Relaxed structures: I4/mmm Y2BiO2(101) on P4/mmm MnIr(110)

2 cells of Y2BiO2(101) on 4 of MnIr(110), with [010] along [1-10]; the film is strained by +3.2% and +0.1% in the plane and −1.2% along its normal. The learned potential PET-MAD placed the film on the substrate, for up to three pairs of terminations. DFT then relaxed up to 6 Å on each side of the interface, with the rest of the substrate held and the rest of the film rigid, and the same atoms of each slab alone.

The interface (8 Bi, 24 Ir, 24 Mn, 16 O and 16 Y atoms), relaxed in r2SCAN+rVV10:
88
Lattice="0 3.8584 0 -14.3928 0 0 0 0 38.4" pbc="T T F"
Ir -12.594 0 6.687
Ir -8.995 0 6.687
Ir -5.397 0 6.687
Ir -1.799 0 6.687
Mn -10.795 1.929 6.687
Mn -7.196 1.929 6.687
Mn -3.598 1.929 6.687
Mn 0 1.929 6.687
Mn -10.795 0 8.616
Mn -7.196 0 8.616
Mn -3.598 0 8.616
Mn 0 0 8.616
Ir -12.594 1.929 8.616
Ir -8.995 1.929 8.616
Ir -5.397 1.929 8.616
Ir -1.799 1.929 8.616
Ir -12.594 0 10.545
Ir -8.995 0 10.545
Ir -5.397 0 10.545
Ir -1.799 0 10.545
Mn -10.795 1.929 10.545
Mn -7.196 1.929 10.545
Mn -3.598 1.929 10.545
Mn 0 1.929 10.545
Mn -7.197 0.006 12.467
Mn -3.593 0.008 12.497
Ir -12.596 1.915 12.461
Ir -8.989 1.929 12.468
Ir -5.399 1.944 12.461
Ir -1.792 1.93 12.468
Mn -10.79 3.851 12.497
Mn 0 3.852 12.468
Ir -8.942 0.002 14.446
Ir -5.43 0.041 14.418
Mn -10.789 1.909 14.37
Mn -3.592 1.95 14.37
Mn -0.004 1.907 14.395
Mn -7.201 1.952 14.394
Ir -12.626 3.818 14.418
Ir -1.746 3.857 14.446
Ir -12.582 1.86 16.233
Ir -5.387 1.998 16.233
Mn -3.593 0.071 16.258
Ir -1.789 1.893 16.299
Ir -8.985 1.965 16.299
Mn -10.789 3.787 16.258
Mn -7.142 0.14 16.609
Mn -14.338 3.718 16.609
Bi -10.864 1.602 18.346
Bi -3.668 2.257 18.345
O -7.006 0.515 18.701
O -14.204 3.341 18.702
Y -0.762 1.4 19.084
Y -7.957 2.456 19.083
Y -5.417 0.624 20.365
Y -12.615 3.232 20.366
O -13.625 1.272 20.681
O -6.427 2.585 20.68
Bi -9.689 0.85 21.641
Bi -2.493 3.005 21.641
O -5.847 0.814 22.527
O -13.044 3.042 22.528
Y -14.121 1.121 22.871
Y -6.923 2.734 22.871
Y -4.18 0.952 24.03
Y -11.377 2.882 24.03
O -12.454 0.967 24.342
O -5.257 2.897 24.342
Bi -8.589 0.967 25.262
Bi -1.393 2.896 25.262
O -4.721 0.975 26.181
O -11.918 2.904 26.181
Y -12.993 0.99 26.493
Y -5.797 2.919 26.493
Y -3.007 0.978 27.578
Y -10.204 2.907 27.578
O -11.257 0.977 27.985
O -4.061 2.907 27.985
Bi -7.267 0.966 29.265
Bi -0.071 2.895 29.265
O -3.499 0.976 29.817
O -10.695 2.906 29.817
Y -11.728 0.978 30.108
Y -4.532 2.907 30.108
Y -1.966 0.975 31.264
Y -9.162 2.904 31.264
O -10.095 0.975 31.717
O -2.899 2.904 31.717

The strained slab of I4/mmm Y2BiO2(101) alone (8 Bi, 16 O and 16 Y atoms), relaxed in r2SCAN+rVV10:
40
Lattice="0 3.8584 0 -14.3928 0 0 0 0 26.88" pbc="T T F"
Bi -10.412 0.956 6.913
Bi -3.215 2.885 6.913
O -6.78 0.957 7.011
O -13.976 2.886 7.011
Y -0.539 0.957 7.301
Y -7.737 2.886 7.301
Y -5.276 0.957 8.603
Y -12.472 2.886 8.603
O -13.542 0.957 8.955
O -6.346 2.886 8.955
Bi -9.603 0.957 9.84
Bi -2.407 2.887 9.841
O -5.769 0.958 10.806
O -12.965 2.887 10.806
Y -14.038 0.957 11.089
Y -6.841 2.886 11.089
Y -4.138 0.947 12.314
Y -11.334 2.876 12.314
O -12.411 0.962 12.626
O -5.215 2.891 12.626
Bi -8.546 0.961 13.546
Bi -1.35 2.891 13.546
O -4.679 0.969 14.465
O -11.875 2.898 14.465
Y -12.951 0.984 14.776
Y -5.754 2.913 14.776
Y -2.964 0.972 15.862
Y -10.161 2.902 15.862
O -11.215 0.972 16.269
O -4.018 2.901 16.269
Bi -7.224 0.96 17.549
Bi -0.028 2.89 17.549
O -3.456 0.971 18.101
O -10.653 2.9 18.101
Y -11.686 0.972 18.392
Y -4.489 2.901 18.392
Y -1.923 0.969 19.548
Y -9.12 2.898 19.548
O -10.053 0.969 20
O -2.856 2.898 20

The interface (8 Bi, 24 Ir, 24 Mn, 16 O and 16 Y atoms), relaxed in r2SCAN+rVV10:
88
Lattice="0 3.8584 0 -14.3928 0 0 0 0 38.4" pbc="T T F"
Ir -12.594 0 6.91
Ir -8.995 0 6.91
Ir -5.397 0 6.91
Ir -1.799 0 6.91
Mn -10.795 1.929 6.91
Mn -7.196 1.929 6.91
Mn -3.598 1.929 6.91
Mn 0 1.929 6.91
Mn -10.795 0 8.839
Mn -7.196 0 8.839
Mn -3.598 0 8.839
Mn 0 0 8.839
Ir -12.594 1.929 8.839
Ir -8.995 1.929 8.839
Ir -5.397 1.929 8.839
Ir -1.799 1.929 8.839
Ir -12.594 0 10.768
Ir -8.995 0 10.768
Ir -5.397 0 10.768
Ir -1.799 0 10.768
Mn -10.795 1.929 10.768
Mn -7.196 1.929 10.768
Mn -3.598 1.929 10.768
Mn 0 1.929 10.768
Mn -3.598 0.01 12.709
Mn 0.001 0.001 12.703
Ir -12.585 1.927 12.69
Ir -9.006 1.92 12.691
Ir -5.388 1.931 12.691
Ir -1.811 1.939 12.691
Mn -10.795 3.848 12.708
Mn -7.195 3.858 12.705
Ir -5.375 0.014 14.633
Mn -7.226 1.927 14.575
Mn -0.031 1.932 14.573
Ir -12.572 3.844 14.63
Ir -1.825 0.022 14.662
Mn -10.769 1.901 14.668
Mn -3.573 1.958 14.67
Ir -9.023 3.837 14.662
Ir -12.668 1.867 16.406
Ir -5.471 1.993 16.411
Ir -8.884 1.902 16.537
Ir -1.684 1.956 16.538
Mn -7.197 0.007 16.672
Mn -3.534 0.114 16.699
Mn -10.736 3.745 16.698
Mn -14.391 3.852 16.683
O -3.898 0.628 18.557
O -11.08 3.25 18.562
Y -12.073 1.309 19.069
Y -4.887 2.572 19.073
Y -2.017 0.761 19.786
Y -9.207 3.119 19.795
O -10.165 1.19 20.233
O -2.975 2.69 20.227
Bi -6.361 0.796 21.296
Bi -13.562 3.081 21.284
O -2.374 0.876 22.048
O -9.572 3.004 22.052
Y -10.623 1.073 22.414
Y -3.423 2.806 22.412
Y -0.769 0.965 23.634
Y -7.966 2.894 23.634
O -9.043 0.98 23.946
O -1.846 2.909 23.946
Bi -5.178 0.979 24.866
Bi -12.374 2.909 24.866
O -1.31 0.987 25.785
O -8.507 2.916 25.785
Y -9.582 1.002 26.097
Y -2.386 2.931 26.097
Y -14.061 0.992 27.28
Y -6.865 2.921 27.28
O -7.935 0.991 27.612
O -0.739 2.921 27.612
Bi -4.105 1.001 28.519
Bi -11.302 2.93 28.519
O -0.131 0.991 29.451
O -7.327 2.92 29.451
Y -8.383 0.992 29.816
Y -1.187 2.921 29.816
Y -13.095 0.988 31.078
Y -5.899 2.918 31.078
O -6.862 0.99 31.383
O -14.058 2.919 31.383
Bi -3.239 0.99 31.521
Bi -10.435 2.919 31.521

The strained slab of I4/mmm Y2BiO2(101) alone (8 Bi, 16 O and 16 Y atoms), relaxed in r2SCAN+rVV10:
40
Lattice="0 3.8584 0 -14.3928 0 0 0 0 26.88" pbc="T T F"
O -3.451 1.008 6.915
O -10.646 2.937 6.914
Y -11.592 1.008 7.387
Y -4.396 2.937 7.387
Y -1.809 1.008 8.508
Y -9.005 2.937 8.509
O -10.045 1.008 8.816
O -2.849 2.937 8.816
Bi -6.317 1.007 9.269
Bi -13.513 2.936 9.269
O -2.273 1.008 10.633
O -9.47 2.938 10.633
Y -10.52 1.008 11.034
Y -3.323 2.937 11.034
Y -0.533 0.997 12.113
Y -7.729 2.926 12.113
O -8.807 1.012 12.424
O -1.61 2.941 12.424
Bi -4.942 1.011 13.344
Bi -12.138 2.941 13.344
O -1.074 1.019 14.263
O -8.27 2.949 14.263
Y -9.346 1.034 14.575
Y -2.15 2.963 14.575
Y -13.825 1.024 15.758
Y -6.629 2.953 15.758
O -7.699 1.023 16.09
O -0.502 2.953 16.09
Bi -3.869 1.033 16.998
Bi -11.066 2.963 16.998
O -14.287 1.023 17.93
O -7.091 2.952 17.93
Y -8.147 1.024 18.294
Y -0.951 2.953 18.294
Y -12.859 1.021 19.556
Y -5.662 2.95 19.556
O -6.626 1.022 19.862
O -13.822 2.951 19.862
Bi -3.003 1.022 20
Bi -10.199 2.951 20

The interface (8 Bi, 24 Ir, 24 Mn, 16 O and 16 Y atoms), relaxed in r2SCAN+rVV10:
88
Lattice="0 3.8584 0 -14.3928 0 0 0 0 40.32" pbc="T T F"
Ir -12.594 0 7.3
Ir -8.995 0 7.3
Ir -5.397 0 7.3
Ir -1.799 0 7.3
Mn -10.795 1.929 7.3
Mn -7.196 1.929 7.3
Mn -3.598 1.929 7.3
Mn 0 1.929 7.3
Mn -10.795 0 9.229
Mn -7.196 0 9.229
Mn -3.598 0 9.229
Mn 0 0 9.229
Ir -12.594 1.929 9.229
Ir -8.995 1.929 9.229
Ir -5.397 1.929 9.229
Ir -1.799 1.929 9.229
Ir -12.594 0 11.158
Ir -8.995 0 11.158
Ir -5.397 0 11.158
Ir -1.799 0 11.158
Mn -10.795 1.929 11.158
Mn -7.196 1.929 11.158
Mn -3.598 1.929 11.158
Mn 0 1.929 11.158
Mn -7.196 0.003 13.086
Mn -3.597 0.005 13.102
Ir -12.601 1.922 13.084
Ir -8.987 1.929 13.09
Ir -5.404 1.937 13.085
Ir -1.791 1.929 13.092
Mn -10.793 3.853 13.1
Mn -0.001 3.855 13.086
Ir -5.415 0.021 15.039
Mn -14.387 1.922 15.019
Mn -10.791 1.904 14.997
Mn -7.192 1.937 15.019
Mn -3.595 1.955 15.001
Ir -12.612 3.838 15.035
Ir -8.976 3.855 15.046
Ir -1.78 0.004 15.05
Mn -3.609 0.066 16.832
Mn -10.805 3.793 16.821
Mn -7.207 0.016 16.987
Ir -12.566 1.876 16.95
Ir -9.02 1.904 16.977
Ir -5.372 1.982 16.952
Ir -1.82 1.954 16.98
Mn -0.006 3.843 16.987
Bi -14.31 1.9 19.1
Bi -7.116 1.959 19.102
Y -10.505 1.209 19.478
Y -3.336 2.587 19.473
O -4.027 0.692 20.157
O -11.208 3.104 20.156
O -9.893 1.085 21.719
O -2.703 2.711 21.716
Y -3.742 0.772 22.253
Y -10.935 3.024 22.253
Y -8.154 1.015 23.189
Y -0.961 2.783 23.186
O -1.92 0.858 23.52
O -9.115 2.939 23.52
Bi -12.59 0.999 24.419
Bi -5.393 2.792 24.423
O -8.625 0.932 25.363
O -1.429 2.861 25.363
Y -2.504 0.946 25.674
Y -9.701 2.875 25.674
Y -6.984 0.909 26.874
Y -14.181 2.838 26.874
O -0.865 0.924 27.186
O -8.061 2.853 27.186
Bi -11.393 0.924 28.105
Bi -4.196 2.853 28.105
O -7.52 0.92 29.061
O -0.324 2.849 29.061
Y -1.468 0.921 29.268
Y -8.664 2.85 29.268
Y -6.112 0.918 30.796
Y -13.309 2.848 30.796
O -14.364 0.919 30.93
O -7.167 2.848 30.93
Bi -10.587 0.915 31.525
Bi -3.391 2.845 31.525
Y -0.88 0.921 32.821
Y -8.077 2.85 32.821
O -7.1 0.92 32.892
O -14.296 2.849 32.892

The strained slab of I4/mmm Y2BiO2(101) alone (8 Bi, 16 O and 16 Y atoms), relaxed in r2SCAN+rVV10:
40
Lattice="0 3.8584 0 -14.3928 0 0 0 0 26.88" pbc="T T F"
O -2.228 0.936 6.823
O -9.425 2.865 6.823
Y -8.444 0.936 6.899
Y -1.247 2.865 6.899
Bi -13.173 0.936 8.217
Bi -5.977 2.866 8.217
O -9.371 0.936 8.788
O -2.175 2.865 8.788
Y -3.229 0.936 8.901
Y -10.426 2.865 8.901
Y -7.867 0.936 10.452
Y -0.671 2.865 10.452
O -1.82 0.936 10.652
O -9.016 2.865 10.652
Bi -12.232 0.93 11.88
Bi -5.036 2.86 11.88
O -8.497 0.932 12.525
O -1.301 2.861 12.525
Y -2.376 0.946 12.837
Y -9.573 2.876 12.837
Y -6.856 0.909 14.037
Y -14.053 2.838 14.037
O -0.737 0.924 14.348
O -7.933 2.853 14.348
Bi -11.265 0.924 15.268
Bi -4.069 2.853 15.268
O -7.392 0.92 16.224
O -0.196 2.849 16.224
Y -1.34 0.921 16.43
Y -8.536 2.851 16.43
Y -5.984 0.919 17.959
Y -13.181 2.848 17.959
O -14.236 0.919 18.093
O -7.039 2.848 18.093
Bi -10.46 0.916 18.688
Bi -3.263 2.845 18.688
Y -0.752 0.921 19.984
Y -7.949 2.851 19.984
O -6.972 0.92 20.055
O -14.169 2.849 20.055
